Relaxed surfaces of SiV7O20 (P-1)

Miller indices refer to the conventional cell with roughly a = 7.9 Å, b = 12.9 Å, c = 7.4 Å, alpha = 90.0°, beta = 90.0°, gamma = 90.0°. A slab's termination, or an adsorbate's site, needn't be the most stable one. Unless it was free, the lattice is the bulk crystal's, which may come from another functional.

A (100) slab with H added as an adsorbate (1 H, 40 O, 2 Si and 14 V atoms, net moment 1 μB), relaxed in r2SCAN+U with the first 14 atoms held:
57
Lattice="7.5874 0 0 0.1603 12.8147 0 0 0 23.5012" pbc="T T F"
O 4.138 8.055 5.896
O 4.089 1.591 6.002
O 2.355 6.426 7.133
V 3.164 8.069 7.122
O 2.369 9.704 7.116
O 2.223 0.039 7.185
V 3.104 1.625 7.219
O 2.352 3.29 7.185
O 6.511 1.405 7.648
O 6.631 8.077 7.595
V 1.987 4.871 7.909
V 2.005 11.261 7.913
O 0.224 4.868 8.162
O 0.272 11.223 8.225
O 4.147 8.08 8.561
O 4.087 1.577 8.662
V 5.915 8.138 8.976
V 5.854 1.431 9.063
O 2.698 11.231 9.341
O 2.624 4.896 9.359
O 5.911 9.877 9.44
O 5.841 3.367 9.499
V 6.721 4.862 9.527
O 5.758 6.247 9.452
Si 6.902 11.152 9.55
O 6.06 12.54 9.641
O 7.464 1.804 10.092
O 7.633 7.969 10.052
O 7.646 4.906 10.917
O 0.231 10.96 10.864
O 1.562 0.351 11.375
H 3.116 9.168 11.423
Si 0.733 1.725 11.487
V 0.913 8.062 11.456
O 2.168 9.392 11.493
O 4.913 1.739 11.631
O 1.723 2.991 11.563
O 4.847 8.215 11.644
O 1.745 6.656 11.662
V 1.703 11.426 11.848
V 1.646 4.718 12.048
O 3.528 11.374 12.297
O 3.414 4.887 12.439
O 7.328 1.707 12.776
O 7.356 8.226 12.754
V 5.591 1.73 13.061
V 5.592 8.176 13.06
O 1.067 11.392 13.272
O 0.938 4.72 13.439
O 5.171 0.166 13.807
O 5.25 3.314 13.83
V 4.449 4.939 13.834
O 5.257 6.596 13.787
V 4.454 11.387 13.752
O 5.223 9.696 13.852
O 3.437 11.428 14.942
O 3.516 4.962 15.092

A (100) slab with H added as an adsorbate (1 H, 40 O, 2 Si and 14 V atoms, net moment 1 μB), relaxed in r2SCAN+U with the first 14 atoms held:
57
Lattice="7.5874 0 0 0.1603 12.8147 0 0 0 23.5012" pbc="T T F"
O 4.138 8.055 5.896
O 4.089 1.591 6.002
O 2.355 6.426 7.133
V 3.164 8.069 7.122
O 2.369 9.704 7.116
O 2.223 0.039 7.185
V 3.104 1.625 7.219
O 2.352 3.29 7.185
O 6.511 1.405 7.648
O 6.631 8.077 7.595
V 1.987 4.871 7.909
V 2.005 11.261 7.913
O 0.224 4.868 8.162
O 0.272 11.223 8.225
O 4.161 8.079 8.543
O 4.08 1.605 8.658
V 5.934 8.113 8.99
V 5.853 1.444 9.06
O 2.632 4.883 9.357
O 5.755 6.215 9.409
O 2.622 11.229 9.393
O 5.881 3.337 9.522
V 6.733 4.85 9.532
O 5.922 9.866 9.454
Si 6.843 11.177 9.503
O 5.964 12.525 9.571
O 7.522 1.687 10.046
O 7.666 7.944 10.029
O 0.196 11.14 10.844
O 0.081 4.924 10.911
O 1.711 0.285 11.285
Si 0.84 1.643 11.41
V 1.035 8.025 11.391
O 2.039 9.424 11.404
O 1.738 2.97 11.481
O 5.138 8.02 11.467
O 5.032 1.639 11.567
O 1.933 6.604 11.579
V 1.791 11.289 11.606
V 1.746 4.732 11.965
O 3.607 11.333 12.107
O 3.542 4.732 12.353
O 7.442 1.547 12.715
O 7.482 8.124 12.743
V 5.729 8.044 12.938
V 5.707 1.597 12.997
O 1.266 11.296 13.224
O 1.08 4.751 13.375
V 4.504 11.265 13.555
V 4.571 4.809 13.736
O 5.363 6.471 13.677
O 5.274 9.635 13.656
O 5.409 12.813 13.711
O 5.378 3.163 13.772
H 1.986 11.306 13.955
O 3.332 11.29 14.662
O 3.639 4.844 14.995

A (100) slab with H added as an adsorbate (1 H, 40 O, 2 Si and 14 V atoms, net moment 1 μB), relaxed in r2SCAN+U with the first 14 atoms held:
57
Lattice="7.5874 0 0 0.1603 12.8147 0 0 0 23.5012" pbc="T T F"
O 4.138 8.055 5.896
O 4.089 1.591 6.002
O 2.355 6.426 7.133
V 3.164 8.069 7.122
O 2.369 9.704 7.116
O 2.223 0.039 7.185
V 3.104 1.625 7.219
O 2.352 3.29 7.185
O 6.511 1.405 7.648
O 6.631 8.077 7.595
V 1.987 4.871 7.909
V 2.005 11.261 7.913
O 0.224 4.868 8.162
O 0.272 11.223 8.225
O 4.156 8.1 8.552
O 4.073 1.545 8.671
V 5.919 8.115 8.981
V 5.876 1.52 9.056
O 5.687 3.454 9.314
O 2.689 11.229 9.339
O 2.604 4.876 9.37
O 5.744 6.247 9.424
O 5.909 9.884 9.447
V 6.656 4.825 9.47
Si 6.845 11.19 9.504
O 5.962 12.549 9.614
O 7.417 1.696 10.11
O 7.554 7.971 10.136
O 7.566 4.748 10.914
O 7.669 11.141 10.9
Si 0.679 1.651 11.466
H 3.756 2.32 11.456
V 0.858 7.982 11.541
O 1.476 0.256 11.59
O 4.608 1.859 11.602
O 1.725 2.876 11.585
O 4.919 8.058 11.616
O 1.793 9.404 11.65
O 1.765 6.543 11.68
V 1.514 4.692 12.011
V 1.568 11.285 12.018
O 3.402 11.307 12.431
O 3.356 4.693 12.476
O 7.157 1.736 12.712
O 7.278 8.003 12.867
V 5.483 1.708 13.088
V 5.528 8.05 13.073
O 0.818 4.677 13.408
O 0.894 11.259 13.427
O 5.11 0.175 13.776
O 5.09 6.479 13.832
O 5.175 9.635 13.815
V 4.419 11.288 13.796
V 4.301 4.854 13.883
O 5.121 3.125 13.966
O 3.317 4.892 15.102
O 3.496 11.336 15.06

A (100) slab with H added as an adsorbate (1 H, 40 O, 2 Si and 14 V atoms, net moment 1 μB), relaxed in r2SCAN+U with the first 14 atoms held:
57
Lattice="7.5874 0 0 0.1603 12.8147 0 0 0 23.5012" pbc="T T F"
O 4.138 8.055 5.896
O 4.089 1.591 6.002
O 2.355 6.426 7.133
V 3.164 8.069 7.122
O 2.369 9.704 7.116
O 2.223 0.039 7.185
V 3.104 1.625 7.219
O 2.352 3.29 7.185
O 6.511 1.405 7.648
O 6.631 8.077 7.595
V 1.987 4.871 7.909
V 2.005 11.261 7.913
O 0.224 4.868 8.162
O 0.272 11.223 8.225
O 4.15 8.058 8.561
O 4.087 1.636 8.663
V 5.916 8.127 8.975
V 5.845 1.432 9.058
O 2.692 11.211 9.337
O 2.638 4.88 9.356
O 5.754 6.205 9.423
O 5.907 9.857 9.45
Si 6.859 11.169 9.519
O 5.955 12.519 9.54
O 5.926 3.358 9.587
V 6.758 4.866 9.552
O 7.462 1.644 10.134
O 7.594 7.959 10.081
O 0.16 5.057 10.92
O 7.699 11.128 10.889
O 1.617 0.277 11.484
Si 0.706 1.596 11.542
V 0.855 7.951 11.503
O 1.629 2.919 11.584
O 2.105 6.612 11.577
H 3.052 6.87 11.56
O 4.876 1.592 11.661
O 4.744 7.719 11.72
O 1.726 9.328 11.682
V 1.674 4.634 12.028
V 1.571 11.332 11.953
O 3.393 11.157 12.348
O 3.445 4.688 12.476
O 7.284 1.558 12.816
O 7.277 7.813 12.794
V 5.543 1.502 13.091
V 5.52 7.833 13.118
O 0.952 4.743 13.408
O 0.921 11.378 13.372
V 4.406 11.119 13.736
O 5.174 9.425 13.78
O 5.298 12.715 13.757
O 5.172 3.043 13.942
V 4.383 4.664 13.944
O 5.191 6.323 13.979
O 3.463 11.156 14.987
O 3.371 4.663 15.139

A (100) slab with H added as an adsorbate (1 H, 40 O, 2 Si and 14 V atoms, net moment 1 μB), relaxed in r2SCAN+U with the first 14 atoms held:
57
Lattice="7.5874 0 0 0.1603 12.8147 0 0 0 23.5012" pbc="T T F"
O 4.138 8.055 5.896
O 4.089 1.591 6.002
O 2.355 6.426 7.133
V 3.164 8.069 7.122
O 2.369 9.704 7.116
O 2.223 0.039 7.185
V 3.104 1.625 7.219
O 2.352 3.29 7.185
O 6.511 1.405 7.648
O 6.631 8.077 7.595
V 1.987 4.871 7.909
V 2.005 11.261 7.913
O 0.224 4.868 8.162
O 0.272 11.223 8.225
O 4.147 8.076 8.56
O 4.088 1.579 8.662
V 5.912 8.146 8.973
V 5.854 1.428 9.062
O 2.692 11.234 9.343
O 2.625 4.9 9.359
O 5.901 9.884 9.431
O 5.828 3.374 9.509
V 6.723 4.867 9.529
O 5.761 6.249 9.455
Si 6.904 11.15 9.552
O 6.07 12.544 9.649
O 7.449 1.843 10.091
O 7.614 7.988 10.063
O 7.643 4.918 10.921
O 0.223 10.941 10.872
O 1.522 0.365 11.38
Si 0.708 1.75 11.494
V 0.874 8.1 11.478
H 3.103 9.137 11.536
O 2.158 9.404 11.532
O 1.709 3.008 11.588
O 4.877 1.765 11.653
O 1.688 6.689 11.718
O 4.765 8.272 11.693
V 1.685 11.443 11.859
V 1.623 4.733 12.076
O 3.507 11.408 12.321
O 3.385 4.927 12.462
O 7.297 1.733 12.779
O 7.297 8.282 12.762
V 5.562 1.765 13.078
V 5.543 8.225 13.093
O 1.045 11.409 13.282
O 0.906 4.722 13.461
O 5.137 0.209 13.839
O 5.23 3.357 13.841
O 5.226 6.637 13.815
V 4.418 11.431 13.785
V 4.424 4.977 13.856
O 5.185 9.739 13.899
O 3.39 11.478 14.965
O 3.494 4.99 15.116

A (100) slab (40 O, 2 Si and 14 V atoms, net moment 2 μB), relaxed in r2SCAN+U with the first 14 atoms held:
56
Lattice="7.5874 0 0 0.1603 12.8147 0 0 0 23.5012" pbc="T T F"
O 4.138 8.055 5.896
O 4.089 1.591 6.002
O 2.355 6.426 7.133
V 3.164 8.069 7.122
O 2.369 9.704 7.116
O 2.223 0.039 7.185
V 3.104 1.625 7.219
O 2.352 3.29 7.185
O 6.511 1.405 7.648
O 6.631 8.077 7.595
V 1.987 4.871 7.909
V 2.005 11.261 7.913
O 0.224 4.868 8.162
O 0.272 11.223 8.225
O 4.147 8.081 8.556
O 4.089 1.59 8.663
V 5.911 8.126 8.977
V 5.852 1.447 9.061
O 2.704 11.243 9.332
O 2.628 4.893 9.358
O 5.72 6.203 9.381
O 5.914 9.874 9.438
V 6.725 4.87 9.528
Si 6.867 11.164 9.512
O 5.854 3.346 9.553
O 6.032 12.541 9.636
O 7.461 1.825 10.084
O 7.533 7.919 10.097
O 0.067 5.009 10.903
O 0.141 11.105 10.911
O 1.572 0.388 11.358
O 1.748 9.583 11.445
Si 0.734 1.763 11.485
V 0.875 8.059 11.471
O 1.684 3.054 11.563
O 1.877 6.725 11.622
O 4.973 8.037 11.639
O 4.896 1.682 11.665
V 1.751 11.483 11.932
V 1.685 4.802 12.026
O 3.515 11.339 12.33
O 3.45 4.848 12.442
O 7.328 1.698 12.771
O 7.375 8.064 12.836
V 5.595 1.666 13.083
V 5.612 8.058 13.088
O 1.095 11.526 13.347
O 0.967 4.849 13.409
O 5.214 0.076 13.814
O 5.247 9.64 13.813
V 4.494 11.305 13.777
O 5.233 3.225 13.877
V 4.436 4.859 13.873
O 5.245 6.503 13.864
O 3.504 11.337 14.99
O 3.464 4.871 15.101
